Relaxed structures: amorphous Ge38As19Se43

A learned potential made each cell by melting and quenching, and DFT then relaxed it at 0 K.

A cell of the glass, with its volume free (As18Ge37Se42), relaxed in r2SCAN+rVV10:
97
Lattice="13.8086 0 0 0 13.8086 0 0 0 13.8086" pbc="T T T"
Se 4.412 1.988 0.4
Se 0.944 4.083 0.446
Se 3.72 11.841 0.493
Se 9.918 11.744 0.648
As 12.289 6.802 1.039
Ge 1.255 1.638 1.065
Ge 9.586 9.387 1.11
Ge 11.475 3.303 1.484
Ge 4.651 13.728 1.584
Se 12.548 0.968 1.662
Ge 7.918 3.462 1.866
As 4.062 5.698 1.86
As 8.278 5.923 1.957
As 1.161 9.219 2.136
As 13.013 10.782 2.132
Se 6.957 13.331 2.077
Ge 0.434 5.596 2.248
Ge 4.226 3.34 2.414
As 11.62 8.778 2.401
As 5.998 9.016 2.386
Ge 2.905 10.881 2.557
Se 9.685 2.315 2.879
Ge 6.057 6.59 2.976
Ge 2.406 6.862 3.385
As 8.186 9.305 3.403
Ge 3.44 0.223 3.702
Se 6.316 3.086 3.717
Se 1.636 12.532 3.738
Se 13.066 4.288 3.944
Se 9.734 5.819 3.856
Se 2.659 2.455 3.954
As 4.344 9.624 4.125
Ge 6.81 0.699 4.167
Se 9.67 12.506 4.431
Ge 8.478 7.434 5.025
Se 12.94 7.744 5.108
Ge 8.007 11 5.144
Se 6.283 6.601 5.373
Ge 5.556 11.397 5.353
As 8.934 0.721 5.483
Se 2.443 5.591 5.576
As 4.938 13.787 5.597
Ge 0.066 5.648 5.746
Se 12.911 11.256 5.902
Se 12.192 0.926 6.605
Ge 13.677 9.203 6.831
As 9.844 8.186 6.932
Se 2.176 8.79 6.96
Se 5.267 3.234 7.132
Se 9.436 3.496 7.136
Se 8.612 10.196 7.334
Se 5.392 10.343 7.502
As 7.58 13.797 7.545
As 2.348 12.907 7.556
Se 1.666 2.514 7.715
Ge 12.648 12.699 7.776
As 13.1 4.852 7.924
Ge 7.364 2.46 7.955
Ge 3.102 10.649 8.122
Ge 10.827 1.907 8.318
Ge 1.838 4.863 8.376
As 8.62 6.606 8.454
Ge 3.761 2.086 8.692
Se 12.459 9.048 8.854
As 4.323 13.549 8.873
Ge 9.491 0.027 9.071
Se 5.007 6.413 9.33
Se 11 12.051 9.343
Se 0.658 12.776 9.272
Ge 12.524 6.741 9.402
Ge 6.954 7.805 9.917
Se 12.165 2.526 10.154
Se 7.439 3.171 10.214
Se 10.276 6.226 10.218
As 2.969 10.34 10.538
Ge 5.511 4.512 10.591
Ge 5.333 9.658 10.635
Se 3.534 3.254 10.798
Se 6.334 11.834 11.007
Se 0.141 6.36 11.277
Se 8.919 9.729 11.326
Ge 3.863 12.701 11.254
Se 8.918 0.257 11.357
Ge 10.903 1.482 11.919
Se 12.635 9.94 12.004
Ge 7.38 7.116 12.253
Se 0.927 0.85 12.459
Ge 9.759 7.877 12.676
Se 6.232 4.976 12.87
Se 5.561 8.64 12.902
Ge 13.534 7.956 13.048
Se 10.015 3.428 13.059
Ge 7.386 10.643 13.068
Ge 12.637 0.156 13.207
Ge 7.523 2.622 13.317
Se 1.936 8.564 13.764
Ge 12.22 11.521 13.756

A cell of the glass, with its volume free (As20Ge39Se44), relaxed in r2SCAN+rVV10:
103
Lattice="14.0012 0 0 0 14.0012 0 0 0 14.0012" pbc="T T T"
Se 9.702 11.644 0.532
Se 7.497 8.614 0.632
As 1.278 5.997 0.736
Se 5.434 11.406 0.709
Se 13.418 12.754 0.713
Ge 12.191 7.09 0.77
Ge 8.524 6.512 0.922
As 6.63 1.037 1.148
As 0.558 1.886 1.531
Ge 6.405 3.437 1.641
As 2.634 9.16 1.579
As 3.399 6.826 1.827
Ge 11.319 12.82 1.842
Se 10.629 1.056 2.246
Ge 0.402 4.219 2.326
As 0.28 8.898 2.293
Ge 8.819 9.916 2.297
Se 4.055 3.72 2.353
Se 11.991 4.397 2.579
Se 10.941 8.451 2.582
Ge 13.986 11.343 2.564
As 4.82 0.525 2.748
Ge 8.352 0.716 2.886
Ge 5.748 12.268 2.86
Ge 9.417 6.715 3.331
Se 7.749 4.08 3.517
Se 1.969 12.187 3.563
Se 8.053 12.502 3.674
Ge 3.123 10.089 3.785
Se 12.018 11.778 3.886
Ge 2.98 6.555 4.267
Se 7.701 7.86 4.54
As 1.125 4.94 4.596
Ge 11.278 5.548 4.592
Se 5.217 10.745 4.608
Ge 4.466 3.446 4.706
As 0.075 8.833 4.822
As 7.883 2.101 4.852
As 5.57 1.26 5.021
Se 4.926 5.705 5.401
Ge 13.402 6.544 5.396
As 2.375 8.573 5.582
Se 1.774 1.013 6.033
Ge 2.39 3.31 6.003
Se 10.782 3.723 6.081
Ge 12.966 0.412 6.296
Se 10.653 7.852 6.548
Ge 9.42 11.477 6.469
Se 10.288 13.89 6.552
As 0.224 12.173 6.805
Ge 8.195 8.051 6.957
Se 7.17 12.315 7.176
Se 12.522 10.669 7.629
Se 7.693 5.463 7.743
As 13.767 6.361 7.822
Se 5.262 8.388 7.842
Se 4.306 12.92 7.922
Se 5.449 2.663 8.029
Ge 9.992 4.653 8.149
Ge 2.546 0.487 8.308
Ge 13.846 3.816 8.273
As 2.347 4.246 8.263
Ge 11.471 6.765 8.464
Ge 3.542 6.813 8.642
As 2.863 11.133 8.701
Ge 10.633 0.553 8.806
Se 12.923 1.071 8.824
Se 9.707 10.616 8.887
Ge 1.345 8.239 8.98
As 0.952 12.704 9.088
Ge 7.403 11.279 9.281
As 9.218 2.566 9.389
Ge 6.88 1.246 9.541
As 3.542 2.484 9.489
Ge 6.213 9.18 9.887
Ge 13.395 10.274 9.876
Ge 6.983 5.764 10.138
Ge 10.1 12.585 10.256
Se 11.737 8.198 10.38
Se 13.105 4.393 10.587
Se 4.656 5.797 10.561
Se 8.012 7.83 10.716
Ge 3.505 11.28 11.094
Se 1.52 7.478 11.242
Se 7.929 12.576 11.266
Se 9.811 3.286 11.587
Se 11.956 11.976 11.584
Se 4.574 13.329 11.581
Se 6.12 2.218 11.709
Se 1.578 1.29 11.789
Se 4.839 9.401 11.763
Ge 7.545 4.061 11.926
Ge 13.258 6.973 12.022
Ge 0.357 3.219 12.235
Ge 10.568 10.066 12.665
Se 1.892 11.301 12.805
Se 2.289 4.399 13.187
Se 10.303 6.141 13.432
Se 12.782 9.235 13.441
Ge 3.508 12.936 13.841
Ge 2.735 1.821 13.997
Se 12.868 2.625 13.983
As 6.631 5.212 13.954

A cell of the glass, with its volume free (As18Ge37Se42), relaxed in r2SCAN+rVV10:
97
Lattice="13.8392 0 0 0 13.8392 0 0 0 13.8392" pbc="T T T"
Se 7.331 8.966 0.044
Se 10.914 0.01 0.066
Ge 3.138 10.281 0.178
Ge 8.582 0.214 0.561
Se 3.23 12.574 0.611
As 13.25 6.802 0.738
Ge 5.466 13.587 0.71
Se 11.063 3.922 0.92
Se 3.142 5.287 1.15
Ge 0.539 2.006 1.527
Ge 11.209 8.174 1.476
Ge 4.765 6.994 1.604
As 7.813 5.837 1.668
Ge 8.635 8.24 2.035
Se 3.091 1.792 2.072
As 3.812 9.181 2.255
Se 0.135 13.487 2.4
Se 7.796 2.811 2.791
As 1.653 8.121 2.908
As 0.364 10.219 2.882
Ge 8.409 0.424 3.016
Ge 3.254 3.948 3.09
Ge 6.169 13.261 3.123
As 11.913 9.585 3.424
As 6.266 6.594 3.532
As 10.147 12.204 3.467
Se 6.578 10.972 3.79
Ge 12.207 13.489 3.905
Se 1.182 4.176 4.31
As 9.613 5.816 4.395
Ge 5.169 4.617 4.536
As 12.103 6.034 4.526
Ge 2.572 0.544 4.592
Se 11.481 1.904 4.602
Ge 6.6 2.687 4.84
Ge 5.131 0.688 4.968
Se 3.099 11.994 4.956
Ge 0.967 11.061 5.099
As 9.248 8.156 5.155
Ge 9.284 0.873 5.331
Ge 2.267 7.918 5.32
As 11.726 8.295 5.512
Se 4.572 8.581 5.47
Ge 7.398 11.698 5.869
As 9.816 12.26 5.892
Ge 2.051 5.555 6.061
Se 13.2 12.682 6.078
Ge 9.02 4.761 6.559
Ge 12.775 2.334 6.704
Se 4.15 4.692 6.713
Ge 12.515 4.839 6.682
Se 0.92 9.273 6.714
Ge 0.99 0.766 6.793
As 8.111 2.518 6.816
Se 6.078 13.419 6.898
Se 7.292 6.151 7.502
As 8.874 7.92 7.645
Ge 4.852 9.258 7.701
Se 7.203 9.957 7.717
Se 0.61 5.501 7.949
Se 10.709 5.387 8.156
Se 11.226 1.679 8.392
Se 3.778 11.244 8.466
Se 1.059 0.199 9.167
Ge 3.867 1.761 9.226
Se 4.656 7.413 9.2
Se 6.356 2.803 9.455
Se 8.338 13.192 9.454
Ge 12.7 0.687 9.975
Se 11.966 12.284 10.298
Se 9.369 9.931 10.407
As 2.671 10.793 10.51
Ge 6.831 0.754 10.698
Se 12.869 8.301 10.725
Ge 3.282 8.464 10.77
Se 4.6 13.763 10.92
Se 2.963 3.296 10.966
Ge 5.21 4.422 11.069
As 9.711 12.215 11.239
Se 13.226 4.523 11.358
Se 9.424 2.927 11.501
Ge 13.091 2.209 11.893
Ge 10.816 8.772 11.883
Se 2.263 6.85 12.082
Se 4.649 10.102 12.064
Se 9.865 6.619 12.266
Ge 7.694 1.824 12.717
Ge 0.299 8.102 12.722
Ge 3.89 1.597 12.908
Se 0.871 0.988 13.095
Ge 11.034 2.222 13.104
Ge 11.837 5.482 13.107
Se 0.903 10.355 13.197
Se 5.919 3.328 13.29
As 6.389 6.779 13.638
Se 7.317 12.15 13.667
Se 11.204 10.104 13.798

A cell of the glass, with its volume free (As20Ge39Se44), relaxed in r2SCAN+rVV10:
103
Lattice="14.0218 0 0 0 14.0218 0 0 0 14.0218" pbc="T T T"
As 4.58 10.709 0.523
Se 13.609 11.037 0.836
Ge 8.162 9.018 0.977
As 3.095 12.664 0.989
Ge 5.076 0.11 1.241
Se 9.917 3.281 1.155
As 2.992 8.881 1.232
Se 1.847 5.328 1.32
Ge 9.416 0.913 1.375
As 11.769 0.072 1.51
Se 8.324 6.441 1.504
Se 1.088 1.798 1.579
Ge 12.442 2.514 1.586
Se 10.585 9.11 1.697
As 4.284 2.414 1.771
Ge 6.166 5.533 2.033
Se 12.05 6.023 2.025
Se 6.35 3.246 2.787
Ge 5.396 10.926 2.86
Ge 2.203 3.559 3.046
As 0.353 8.153 3.013
As 1.878 10.148 3.005
Se 7.604 10.034 3.264
Se 5.016 7.034 3.429
Se 5.834 13.265 3.373
Ge 8.956 3.335 3.539
Ge 12.637 4.241 3.496
Ge 10.952 7.502 3.588
Se 9.005 0.847 3.717
Se 3.853 9.98 4.493
Ge 7.016 7.899 4.56
As 12.657 9.075 4.574
Ge 3.28 12.86 4.638
Se 2.076 1.09 4.721
Ge 9.021 6.221 4.77
As 1.574 6.951 4.777
Se 10.837 3.928 5.02
As 0.404 4.749 5.15
As 12.54 1.027 5.561
Se 9.91 11.815 5.612
Se 1.195 11.708 6.203
Ge 0.663 0.03 6.284
As 0.027 8.099 6.387
Se 7.695 2.281 6.478
As 6.198 9.192 6.554
Se 5.938 5.286 6.751
Se 4.735 13.211 6.764
Ge 10.922 13.603 6.751
As 12.959 5.943 6.863
Se 9.759 7.252 6.897
As 3.909 8.497 7.112
Ge 3.777 1.645 7.232
Ge 11.065 10.309 7.324
Se 13.014 2.581 7.353
Se 2.532 4.702 7.678
Ge 9.406 1.222 7.781
Ge 7.454 11.73 7.75
Ge 7.891 8.158 8.009
Ge 2.853 12.239 8.013
Ge 4.249 6.285 8.104
Ge 6.626 3.534 8.226
Se 1.734 0.457 8.477
Se 11.795 12.463 8.636
As 10.978 2.957 8.716
Ge 0.572 5.655 8.718
Se 9.073 10.088 8.957
Ge 3.549 9.946 9.234
Se 8.076 13.957 9.328
Se 5.035 2.26 9.365
Se 5.876 10.735 9.644
Se 8.183 4.45 9.81
Se 11.746 7.265 9.802
Ge 7.243 6.675 9.922
Se 1.58 7.553 9.862
As 12.134 1.341 10.134
Se 13.852 4.062 10.34
Se 4.925 6.402 10.391
Ge 11.589 4.943 10.73
Ge 13.58 8.346 10.843
As 13.806 10.818 10.768
Ge 9.73 12.83 10.822
Se 3.909 13.778 11.24
As 1.977 10.567 11.795
Ge 5.268 11.772 11.828
As 10.529 1.007 11.908
Se 8.016 7.588 11.96
Se 2.741 3.267 12.128
Se 0.403 0.42 12.288
Se 10.553 9.946 12.396
Se 6.657 2.256 12.503
Se 7.615 12.502 12.628
Ge 2.207 12.892 12.67
Ge 12.421 11.341 12.777
Ge 7.916 5.382 13.12
Ge 12.221 13.782 13.132
Se 13.747 7.614 13.19
Ge 4.69 3.2 13.504
Se 12.845 3.576 13.453
Ge 11.088 7.786 13.475
Se 5.29 5.565 13.794
Ge 1.11 9.545 13.826
Ge 1.164 3.548 13.942
Ge 7.232 0.433 13.978

A cell of the glass, with its volume free (As18Ge37Se42), relaxed in r2SCAN+rVV10:
97
Lattice="13.7182 0 0 0 13.7182 0 0 0 13.7182" pbc="T T T"
Se 2.636 1.654 0.027
As 5.722 9.754 0.281
Se 5.024 4.632 0.422
Ge 1.613 3.974 0.521
Ge 10.09 9.338 0.492
As 0.777 10.355 0.464
Ge 7.975 2.733 0.597
Ge 8.047 12.235 0.613
As 4.362 11.715 0.958
Se 9.433 0.65 1.077
Se 12.91 3.037 1.085
Ge 12.335 5.614 1.289
Se 8.566 6.037 1.413
As 2.225 8.563 1.367
Se 12.017 12.421 2.236
Se 8.78 10.678 2.447
Ge 4.536 3.633 2.547
As 5.411 8.497 2.47
Se 5.394 1.361 2.566
Ge 0.542 11.656 2.57
Se 11.907 8.463 2.708
As 3.555 10.118 2.724
Se 1.778 13.68 2.742
Se 2.246 3.849 3.036
As 9.958 1.074 3.432
Ge 11.005 10.623 3.385
Se 9.362 3.432 3.57
Se 5.836 5.062 4.112
Se 6.657 9.437 4.329
Se 0.816 10.286 4.5
As 8.227 13.392 4.623
Ge 6.405 1.3 4.708
Ge 7.453 3.466 5.034
Se 13.427 5.709 5.002
Se 3.252 7.672 5.008
Ge 12.076 7.66 4.966
Ge 1.446 0.187 5.098
Se 12.831 1.176 5.453
Ge 3.441 5.242 5.576
Se 9.716 7.145 5.57
As 10.696 10.978 5.784
Se 4.378 12.095 5.789
Ge 5.242 8.484 6.035
As 2.727 2.019 6.241
Ge 4.777 0.628 6.446
Ge 1.322 11.741 6.436
Ge 12.605 12.503 6.379
Se 9.213 0.598 6.649
Ge 10.449 4.786 6.552
Ge 6.623 6.532 6.709
As 12.41 9.41 6.681
Se 8.111 4.067 7.257
Se 7.504 11.031 7.434
Ge 13.455 2.585 7.455
Ge 13.679 5.267 7.467
Ge 5.012 10.513 7.523
Ge 10.517 8.21 7.717
Se 4.749 5.297 7.777
Se 2.073 8.703 7.986
Ge 2.363 6.291 8.203
Se 1.615 1.226 8.278
Ge 7.796 13.324 8.269
Se 5.707 0.701 8.654
Se 11.271 6.108 8.658
Se 11.409 2.457 8.787
Se 12.317 12.264 8.797
As 7.362 7.639 8.876
Ge 8.871 9.632 9.149
Ge 11.294 0.348 9.836
Ge 4.783 10.331 10.047
As 8.485 5.747 10.055
Se 5.467 8.01 10.274
Ge 1.455 8.571 10.308
Se 8.967 13.617 10.311
Se 12.907 9.253 10.484
Se 3.673 3.106 10.561
Se 2.088 6.293 10.607
Ge 7.691 2.964 10.695
Se 6.36 11.774 11.119
Ge 1.7 1.631 11.175
Se 0.138 3.613 11.282
Se 6.688 5.11 11.468
Ge 7.911 9.952 11.645
As 9.834 7.146 11.718
Ge 2.997 9.901 11.724
Se 12.186 0.22 12.06
As 9.769 3.35 12.429
Ge 12.138 2.568 12.534
Ge 12.078 8.302 12.543
Se 6.494 1.434 12.564
Se 9.74 11.301 12.625
Ge 4.485 2.76 12.728
As 2.424 11.839 13.11
Se 13.667 6.659 13.163
As 3.924 8.199 13.247
As 8.15 7.813 13.399
Ge 10.263 5.455 13.55

A cell of the glass, with its volume free (As20Ge39Se44), relaxed in r2SCAN+rVV10:
103
Lattice="13.9392 0 0 0 13.9392 0 0 0 13.9392" pbc="T T T"
Se 12.21 13.06 0.115
Ge 6.793 6.084 0.467
Ge 12.846 7.345 0.531
As 7.422 3.663 0.617
Se 8.678 0.121 0.727
Se 0.48 3.583 0.815
As 1.235 6.528 0.845
Ge 10.846 0.912 0.935
Ge 4.172 8.854 0.946
Se 3.152 0.734 1.603
Ge 9.493 8.413 1.587
Se 1.915 8.726 1.679
Ge 11.971 3.99 1.798
Se 9.499 10.759 1.782
Ge 4.084 12.481 1.841
Ge 0.393 0.863 2.207
Ge 0.77 12.226 2.306
Se 6.365 12.377 2.298
As 6.022 2.678 2.391
Se 11.441 7.364 2.48
As 7.623 7.132 2.595
Se 5.697 9.217 2.567
Ge 7.364 0.605 2.701
Se 11.661 1.704 2.981
Se 13.155 10.416 3.183
As 8.982 5.034 3.317
Ge 11 12.014 3.306
Se 2.767 11.373 3.44
Se 3.101 4.562 3.51
Ge 5.309 5.727 3.752
As 7.007 3.899 4.338
Se 13.137 4.79 4.342
Se 0.882 1.593 4.661
Se 8.269 0.138 4.834
Se 1.906 7.433 5.115
Ge 2.745 3.04 5.221
As 9.621 6.534 5.174
Ge 6.278 12.498 5.452
Se 4.591 1.586 5.568
Ge 13.467 10.47 5.646
Ge 10.028 11.253 5.614
Se 13.358 12.878 5.682
Ge 1.929 13.43 5.666
As 7.721 10.298 5.782
Se 5.806 7.186 5.948
Ge 11.323 4.928 5.968
Ge 0.591 5.673 6.089
As 10.64 2.553 6.29
Se 11.49 9.426 6.378
Ge 1.506 9.201 6.665
Ge 7.875 6.268 6.919
Se 3.383 10.714 6.961
Se 2.079 4.157 7.209
As 12.795 2.178 7.337
As 7.11 3.995 7.497
Se 12.734 6.019 7.599
Se 10.16 12.826 7.59
Ge 4.337 0.835 7.848
As 4.523 7.025 8.046
Ge 12.571 13.65 8.038
Se 5.797 12.981 8.065
Se 1.932 0.391 8.171
Ge 9.214 3.039 8.226
As 7.415 10.004 8.228
Ge 4.917 9.432 8.39
Se 1.321 7.87 8.651
As 8.248 7.72 8.871
Ge 10.064 10.701 9.044
Se 13.893 11.502 9.206
Se 8.142 1.319 9.494
Se 4.285 2.476 9.525
Ge 2.336 12.222 9.534
Ge 12.18 2.74 9.622
Se 10.449 4.388 9.803
As 6.282 6.587 9.838
Ge 6.586 3.151 9.95
Se 11.788 8.441 9.987
Ge 0.093 9.314 10.095
Se 4.192 9.848 10.638
Se 11.53 0.658 10.684
Se 0.161 3.518 10.886
Ge 13.342 6.094 11.045
Se 10.264 11.598 11.314
Ge 5.727 8.263 11.6
Ge 11.065 9.462 12.022
As 1.696 13.433 12.021
Ge 13.321 0.287 12.292
As 1.527 6.699 12.341
As 1.039 9.128 12.325
Se 7.36 9.802 12.363
Se 8.321 6.165 12.503
Ge 6.029 2.928 12.585
Se 5.736 0.531 12.665
Se 11.746 5.958 12.903
Ge 13.298 2.609 12.976
Se 3.71 3.515 13.021
Ge 3.444 1.121 13.076
Ge 9.123 8.329 13.063
As 4.644 6.924 13.395
Se 10.931 2.891 13.484
As 12.942 9.646 13.627
Se 3.887 11.249 13.707
Ge 1.354 11.578 13.701
